Relaxed structures: P63/mmc InGaO3(11-20) on P-4m2 AlInAs2(100) [zincblende (110)]

1 cell of InGaO3(11-20) on 3 of AlInAs2(100), with [1-100] along [001]; the film is strained by +3.3% and +2.5% in the plane and −2.3% along its normal. The learned potential PET-MAD placed the film on the substrate, for up to three pairs of terminations. DFT then relaxed up to 6 Å on each side of the interface, with the rest of the substrate held and the rest of the film rigid, and the same atoms of each slab alone.

The interface (18 Al, 36 As, 22 Ga, 40 In and 66 O atoms), relaxed in r2SCAN+rVV10:
182
Lattice="0 5.8982 0 -12.4194 0 0 0 0 56" pbc="T T F"
As -10.351 4.077 7.341
As -6.212 4.077 7.341
As -2.072 4.077 7.341
In -8.281 5.458 7.995
In -4.142 5.458 7.995
In -0.002 5.458 7.995
Al -10.348 2.947 9.522
Al -6.208 2.947 9.522
Al -2.068 2.947 9.522
As -8.278 1.599 9.587
As -4.139 1.599 9.587
As 0.001 1.599 9.587
As -10.346 4.267 11.644
As -6.206 4.267 11.644
As -2.066 4.267 11.644
In -12.415 5.884 11.683
In -8.275 5.884 11.683
In -4.136 5.884 11.683
As -8.28 1.601 13.728
As -4.14 1.601 13.728
As 0 1.601 13.728
Al -10.35 2.949 13.728
Al -6.21 2.949 13.728
Al -2.07 2.949 13.728
In -8.28 0 15.798
In -4.14 0 15.798
In 0 0 15.798
As -10.35 4.297 15.798
As -6.21 4.297 15.798
As -2.07 4.297 15.798
As -8.28 1.601 17.868
As -4.14 1.601 17.868
As 0 1.601 17.868
Al -10.35 2.949 17.868
Al -6.21 2.949 17.868
Al -2.07 2.949 17.868
In -8.28 0 19.938
In -4.14 0 19.938
In 0 0 19.938
As -10.35 4.297 19.938
As -6.21 4.297 19.938
As -2.07 4.297 19.938
As -8.28 1.601 22.008
As -4.14 1.601 22.008
As 0 1.601 22.008
Al -10.35 2.949 22.008
Al -6.21 2.949 22.008
Al -2.07 2.949 22.008
In -8.28 0 24.078
In -4.14 0 24.078
In 0 0 24.078
As -10.35 4.297 24.078
As -6.21 4.297 24.078
As -2.07 4.297 24.078
As -8.303 1.63 26.114
Al -6.234 2.939 26.143
Al -2.046 2.916 26.115
As -12.396 1.586 26.168
As -4.15 1.591 26.157
Al -10.361 2.995 26.183
As -2.001 4.322 28.125
In -4.207 5.686 28.08
In -8.272 0.116 28.221
As -6.339 4.24 28.227
In -12.351 0.06 28.313
As -10.289 4.361 28.265
As -4.305 1.578 29.965
As -12.391 1.935 30.209
Al -2.313 3 30.153
Al -6.379 2.856 30.306
Al -10.135 3.027 30.358
As -8.35 1.331 30.499
O -2.822 3.957 31.482
O -6.364 3.615 31.92
O -9.846 3.688 32.004
In -11.543 0.774 32.319
In -4.36 0.862 32.359
O -12.334 4.743 32.387
Ga -8.104 3.441 32.583
Ga -1.709 4.746 32.62
O -2.275 0.577 32.846
O -7.998 2 33.662
O -5.613 5.87 33.725
O -10.285 0.066 33.895
O -12.367 1.925 33.96
O -4.005 2.165 34.009
In -11.248 3.874 33.95
In -5.226 3.873 34.001
Ga -8.42 0.321 34.133
Ga -1.946 1.906 34.112
O -1.906 3.777 34.195
O -7.955 4.457 34.19
O -10.172 2.928 35.52
Ga -8.128 2.931 35.538
In -5.032 0.914 35.629
O -6.145 2.864 35.631
O -12.334 4.885 35.633
In -11.288 0.927 35.659
O -1.964 0.874 35.69
Ga -1.98 4.847 35.716
O -3.966 4.868 35.67
O -8.201 1.018 35.848
O -12.354 1.876 37.274
O -3.964 1.908 37.275
Ga -1.95 1.862 37.275
In -11.263 3.847 37.274
In -5.054 3.848 37.274
O -1.95 3.796 37.275
O -8.155 3.898 37.274
O -10.173 5.819 37.275
Ga -8.157 5.831 37.274
O -6.143 5.787 37.274
O -1.95 0.847 38.897
In -11.263 0.898 38.896
O -8.155 0.949 38.897
In -5.054 0.899 38.897
O -6.143 2.838 38.897
O -10.173 2.87 38.897
Ga -8.157 2.882 38.896
O -12.354 4.825 38.896
Ga -1.95 4.811 38.897
O -3.964 4.857 38.898
O -12.354 1.876 40.519
O -3.964 1.908 40.52
Ga -1.95 1.862 40.52
In -11.263 3.847 40.519
In -5.054 3.848 40.519
O -1.95 3.796 40.52
O -8.155 3.898 40.519
O -10.173 5.819 40.52
Ga -8.157 5.831 40.519
O -6.143 5.787 40.519
O -1.95 0.847 42.142
In -11.263 0.898 42.141
O -8.155 0.949 42.142
In -5.054 0.899 42.142
O -6.143 2.838 42.142
O -10.173 2.87 42.142
Ga -8.157 2.882 42.141
O -12.354 4.825 42.141
Ga -1.95 4.811 42.142
O -3.964 4.857 42.143
O -12.354 1.876 43.764
O -3.964 1.908 43.765
Ga -1.95 1.862 43.765
In -11.263 3.847 43.764
In -5.054 3.848 43.764
O -1.95 3.796 43.765
O -8.155 3.898 43.764
O -10.173 5.819 43.765
Ga -8.157 5.831 43.764
O -6.143 5.787 43.764
In -5.097 0.911 45.349
Ga -8.167 2.831 45.343
Ga -1.959 4.861 45.344
In -11.307 0.883 45.353
O -8.101 0.89 45.411
O -1.895 0.903 45.411
O -10.173 2.811 45.398
O -6.153 2.85 45.358
O -12.363 4.838 45.358
O -3.963 4.885 45.4
O -3.956 2.047 46.838
O -10.165 5.646 46.837
Ga -1.907 2.001 47.009
O -8.066 3.782 46.993
O -1.856 3.91 46.995
Ga -8.114 5.689 47.008
O -12.303 1.93 47.072
In -11.307 3.849 47.111
In -5.097 3.842 47.111
O -6.094 5.761 47.07
Ga -8.103 2.489 48.395
Ga -1.895 5.2 48.398
In -10.909 0.89 48.461
In -4.703 0.903 48.46
O -8.473 0.689 48.583
O -2.264 1.101 48.584
O -6.174 2.507 48.59
O -12.383 5.181 48.593
O -10.036 2.798 48.657
O -3.827 4.893 48.655

The strained slab of P63/mmc InGaO3(11-20) alone (22 Ga, 22 In and 66 O atoms), relaxed in r2SCAN+rVV10:
110
Lattice="0 5.8982 0 -12.4194 0 0 0 0 30.24" pbc="T T F"
O -6.191 2.521 7.043
O -10.047 2.792 7.001
O -3.838 4.906 7.001
O -12.402 5.177 7.044
O -8.465 0.695 7.058
O -2.257 1.104 7.06
In -10.94 0.89 7.183
In -4.731 0.909 7.185
Ga -8.12 2.491 7.25
Ga -1.911 5.207 7.251
In -5.116 3.848 8.533
In -11.325 3.85 8.532
O -12.317 1.929 8.57
Ga -1.921 2.005 8.632
O -8.071 3.789 8.645
O -1.861 3.909 8.646
Ga -8.129 5.694 8.632
O -6.107 5.769 8.572
O -3.967 2.048 8.794
O -10.176 5.65 8.793
O -8.112 0.894 10.229
O -1.909 0.907 10.23
O -10.177 2.819 10.241
O -3.967 4.884 10.24
In -11.313 0.887 10.286
In -5.103 0.913 10.291
Ga -8.178 2.837 10.294
O -6.168 2.851 10.281
O -12.377 4.844 10.281
Ga -1.969 4.862 10.295
O -12.363 1.879 11.875
O -3.974 1.911 11.876
Ga -1.96 1.865 11.875
In -11.273 3.849 11.875
O -1.959 3.799 11.875
O -8.165 3.901 11.875
In -5.063 3.85 11.875
O -10.182 5.822 11.875
Ga -8.167 5.833 11.875
O -6.152 5.79 11.875
O -1.959 0.849 13.498
In -11.273 0.9 13.497
In -5.063 0.901 13.497
O -8.165 0.952 13.497
O -6.152 2.841 13.497
O -10.182 2.872 13.498
Ga -8.167 2.884 13.497
O -12.363 4.828 13.497
Ga -1.96 4.814 13.498
O -3.974 4.86 13.499
O -12.363 1.879 15.12
O -3.974 1.911 15.121
Ga -1.96 1.865 15.12
In -11.273 3.849 15.12
O -1.959 3.799 15.12
O -8.165 3.901 15.12
In -5.063 3.85 15.12
O -10.182 5.822 15.12
Ga -8.167 5.833 15.12
O -6.152 5.79 15.12
O -1.959 0.849 16.743
In -11.273 0.9 16.742
In -5.063 0.901 16.742
O -8.165 0.952 16.742
O -6.152 2.841 16.742
O -10.182 2.872 16.743
Ga -8.167 2.884 16.742
O -12.363 4.828 16.742
Ga -1.96 4.814 16.743
O -3.974 4.86 16.744
O -12.363 1.879 18.365
O -3.974 1.911 18.366
Ga -1.96 1.865 18.365
In -11.273 3.849 18.365
O -1.959 3.799 18.365
O -8.165 3.901 18.365
In -5.063 3.85 18.365
O -10.182 5.822 18.365
Ga -8.167 5.833 18.365
O -6.152 5.79 18.365
Ga -8.177 2.834 19.944
Ga -1.968 4.864 19.945
In -11.317 0.885 19.954
O -8.11 0.893 20.012
In -5.107 0.913 19.95
O -1.904 0.906 20.012
O -10.183 2.813 19.999
O -6.163 2.853 19.959
O -12.372 4.841 19.958
O -3.973 4.888 20
O -3.966 2.049 21.438
O -10.175 5.648 21.438
Ga -1.917 2.004 21.61
O -8.076 3.784 21.594
O -1.866 3.913 21.596
Ga -8.124 5.692 21.609
O -12.313 1.932 21.673
In -5.107 3.845 21.712
In -11.316 3.852 21.712
O -6.104 5.764 21.671
Ga -8.113 2.492 22.995
Ga -1.904 5.203 22.999
In -10.919 0.893 23.061
In -4.713 0.906 23.061
O -8.482 0.692 23.184
O -2.274 1.104 23.185
O -6.183 2.51 23.191
O -12.393 5.184 23.193
O -10.046 2.801 23.258
O -3.836 4.896 23.256

The interface (18 Al, 36 As, 22 Ga, 40 In and 66 O atoms), relaxed in r2SCAN+rVV10:
182
Lattice="0 5.8982 0 -12.4194 0 0 0 0 56" pbc="T T F"
As -8.284 1.471 7.218
As -4.144 1.471 7.218
As -0.004 1.471 7.218
Al -10.353 2.555 7.961
Al -6.213 2.555 7.961
Al -2.074 2.555 7.961
In -12.418 0.035 9.45
In -8.278 0.035 9.45
In -4.138 0.035 9.45
As -10.349 4.321 9.628
As -6.209 4.321 9.628
As -2.07 4.321 9.628
As -8.28 1.577 11.615
As -4.14 1.577 11.615
As 0 1.577 11.615
Al -10.35 2.933 11.67
Al -6.21 2.933 11.67
Al -2.07 2.933 11.67
In -8.28 0 13.713
In -4.14 0 13.713
In 0 0 13.713
As -10.35 4.297 13.713
As -6.21 4.297 13.713
As -2.07 4.297 13.713
As -8.28 1.601 15.783
As -4.14 1.601 15.783
As 0 1.601 15.783
Al -10.35 2.949 15.783
Al -6.21 2.949 15.783
Al -2.07 2.949 15.783
In -8.28 0 17.853
In -4.14 0 17.853
In 0 0 17.853
As -10.35 4.297 17.853
As -6.21 4.297 17.853
As -2.07 4.297 17.853
As -8.28 1.601 19.923
As -4.14 1.601 19.923
As 0 1.601 19.923
Al -10.35 2.949 19.923
Al -6.21 2.949 19.923
Al -2.07 2.949 19.923
In -8.28 0 21.993
In -4.14 0 21.993
In 0 0 21.993
As -10.35 4.297 21.993
As -6.21 4.297 21.993
As -2.07 4.297 21.993
As -8.28 1.601 24.063
As -4.14 1.601 24.063
As 0 1.601 24.063
Al -10.35 2.949 24.063
Al -6.21 2.949 24.063
Al -2.07 2.949 24.063
In -4.126 0.002 26.133
As -10.37 4.295 26.146
As -6.209 4.311 26.109
As -2.049 4.338 26.08
In -8.309 5.891 26.133
In -12.402 0.053 26.186
Al -6.189 2.839 28.083
As -8.327 1.643 28.184
As -4.088 1.581 28.212
Al -2.084 3.058 28.167
As -0.032 1.694 28.255
Al -10.386 3.031 28.279
As -6.101 4.262 30.042
In -8.035 0.036 30.2
In -0.218 0.011 30.237
As -10.365 4.598 30.218
In -3.99 5.744 30.179
As -2.015 4.032 30.361
O -7.302 1.177 31.814
O -4.03 0.596 32.138
O -0.598 0.33 32.339
O -10.555 1.584 32.443
In -6.247 3.352 32.413
In -11.284 3.565 32.422
Ga -2.365 0.14 32.807
Ga -8.773 1.644 32.773
O -8.373 3.439 32.877
O -2.786 4.458 33.536
O -4.985 2.619 33.851
In -5.283 0.605 34.018
O -0.209 2.84 33.954
In -11.696 0.737 34.057
O -10.567 4.708 34.069
O -6.53 4.824 34.062
Ga -2.08 2.99 34.24
Ga -8.548 4.683 34.235
O -8.614 0.649 34.32
O -2.466 1.19 34.407
O -10.62 1.752 35.738
In -5.517 3.628 35.715
O -4.39 5.583 35.742
O -0.348 5.648 35.655
O -6.583 1.705 35.823
O -8.58 3.635 35.798
In -11.661 3.69 35.768
Ga -2.408 5.675 35.751
Ga -8.536 1.711 35.852
O -2.286 3.77 35.933
In -11.689 0.703 37.391
O -8.585 0.651 37.392
In -5.479 0.702 37.391
O -2.371 0.753 37.391
O -0.358 2.643 37.391
O -4.388 2.674 37.392
Ga -2.373 2.686 37.391
Ga -8.585 4.615 37.392
O -6.569 4.629 37.391
O -10.599 4.661 37.392
O -10.599 1.712 39.015
Ga -8.585 1.666 39.014
O -6.569 1.68 39.014
O -8.585 3.6 39.014
In -11.689 3.652 39.014
In -5.479 3.651 39.014
O -2.371 3.702 39.014
O -4.388 5.623 39.014
Ga -2.373 5.635 39.014
O -0.358 5.592 39.014
In -11.689 0.703 40.636
O -8.585 0.651 40.637
In -5.479 0.702 40.636
O -2.371 0.753 40.636
O -0.358 2.643 40.636
O -4.388 2.674 40.637
Ga -2.373 2.686 40.636
Ga -8.585 4.615 40.637
O -6.569 4.629 40.636
O -10.599 4.661 40.638
O -10.599 1.712 42.26
Ga -8.585 1.666 42.259
O -6.569 1.68 42.259
O -8.585 3.6 42.259
In -11.689 3.652 42.259
In -5.479 3.651 42.259
O -2.371 3.702 42.259
O -4.388 5.623 42.259
Ga -2.373 5.635 42.259
O -0.358 5.592 42.259
In -11.689 0.703 43.882
O -8.585 0.651 43.882
In -5.479 0.702 43.881
O -2.371 0.753 43.882
O -0.358 2.643 43.882
O -4.388 2.674 43.882
Ga -2.373 2.686 43.881
Ga -8.585 4.615 43.882
O -6.569 4.629 43.881
O -10.599 4.661 43.883
O -10.598 1.74 45.517
Ga -8.594 1.716 45.462
O -6.578 1.694 45.475
In -5.523 3.636 45.471
O -2.316 3.644 45.528
In -11.732 3.664 45.467
O -8.53 3.657 45.528
O -4.389 5.564 45.515
Ga -2.383 5.584 45.46
O -0.369 5.603 45.475
O -4.381 2.501 46.954
O -10.591 4.8 46.955
O -2.282 0.637 47.11
O -8.491 0.765 47.113
Ga -2.33 2.544 47.126
Ga -8.543 4.755 47.126
In -11.732 0.697 47.229
In -5.522 0.704 47.229
O -0.31 2.616 47.187
O -6.519 4.683 47.19
Ga -8.53 2.055 48.515
Ga -2.319 5.243 48.512
In -5.125 3.644 48.578
In -11.338 3.656 48.577
O -6.599 2.036 48.71
O -2.689 3.442 48.7
O -8.899 3.855 48.701
O -0.389 5.26 48.708
O -10.462 1.748 48.772
O -4.252 5.551 48.774
